Relaxed crystal structures

K2SeBr6 (P4/mnc), relaxed in r2SCAN+rVV10:
{"group": "P4/mnc", "cell": {"a": 7.162, "c": 10.757}, "sites": [["K", "4d", 0, 0.5, 0.25], ["Se", "2a", 0, 0, 0], ["Br", "4e", 0, 0, 0.2404], ["Br", "8h", 0.2055, 0.2956, 0]]}

KAsSe2 (Ama2), relaxed in r2SCAN+rVV10:
{"group": "Ama2", "cell": {"a": 6.79, "b": 12.339, "c": 6.378}, "sites": [["K", "4b", 0.25, 0.239, 0], ["As", "4b", 0.25, 0.0102, 0.3912], ["Se", "4a", 0, 0, 0.1176], ["Se", "4b", 0.25, 0.1891, 0.4979]]}

K2MgSnSe4 (I-42m), relaxed in r2SCAN+rVV10:
{"group": "I-42m", "cell": {"a": 8.039, "c": 6.807}, "sites": [["K", "4c", 0, 0.5, 0], ["Mg", "2a", 0, 0, 0], ["Sn", "2b", 0, 0, 0.5], ["Se", "8i", 0.1709, 0.1709, 0.2581]]}

K2NaSbSe4 (I-42m), relaxed in r2SCAN+rVV10:
{"group": "I-42m", "cell": {"a": 7.982, "c": 7.302}, "sites": [["K", "4c", 0, 0.5, 0], ["Na", "2a", 0, 0, 0], ["Sb", "2b", 0, 0, 0.5], ["Se", "8i", 0.1773, 0.1773, 0.2947]]}

K3AsSeS3 (R3c), relaxed in r2SCAN:
{"group": "R3c", "cell": {"a": 10.918, "c": 13.651}, "sites": [["K", "18b", 0.3555, 0.1339, 0.1667], ["As", "6a", 0, 0, 0.0167], ["Se", "6a", 0, 0, 0.1889], ["S", "18b", 0.2149, 0.1328, 0.9627]]}

K3SbSe3S (R3c), relaxed in r2SCAN:
{"group": "R3c", "cell": {"a": 11.534, "c": 13.337}, "sites": [["K", "18b", 0.3144, 0.1272, 0.1667], ["Sb", "6a", 0, 0, 0.9841], ["S", "6a", 0, 0, 0.1598], ["Se", "18b", 0.2365, 0.1346, 0.9239]]}

K3SbSe3S (R3c), relaxed in r2SCAN+rVV10:
{"group": "R3c", "cell": {"a": 11.347, "c": 13.23}, "sites": [["K", "18b", 0.3166, 0.1339, 0.1667], ["Sb", "6a", 0, 0, 0.9864], ["S", "6a", 0, 0, 0.1638], ["Se", "18b", 0.2405, 0.1341, 0.9254]]}

K3SbSe3S (Cmc21), relaxed in r2SCAN+rVV10:
{"group": "Cmc2_1", "cell": {"a": 11.071, "b": 11.308, "c": 7.848}, "sites": [["Sb", "4a", 0, 0.251, 0], ["Se", "4a", 0, 0.4163, 0.2115], ["S", "4a", 0, 0.0688, 0.1464], ["Se", "8b", 0.1842, 0.2622, 0.8172], ["K", "4a", 0, 0.2025, 0.4959], ["K", "8b", 0.2318, 0.5213, 0.0091]]}

K3SbSe3S (Cc), relaxed in r2SCAN+rVV10:
{"group": "Cc", "cell": {"a": 11.163, "b": 11.104, "c": 13.514, "beta": 144.1}, "sites": [["K", "4a", 0.498, 0.9815, 0.499], ["K", "4a", 0.8057, 0.2671, 0.0549], ["K", "4a", 0.6911, 0.7582, 0.9578], ["Sb", "4a", -0.0024, 0.0012, 1.0049], ["Se", "4a", -0.0033, -0.0067, 0.1889], ["S", "4a", 0.3348, 0.0224, 0.1712], ["Se", "4a", 0.7916, 0.1778, 0.8115], ["Se", "4a", 0.8429, 0.8121, 0.8342]]}
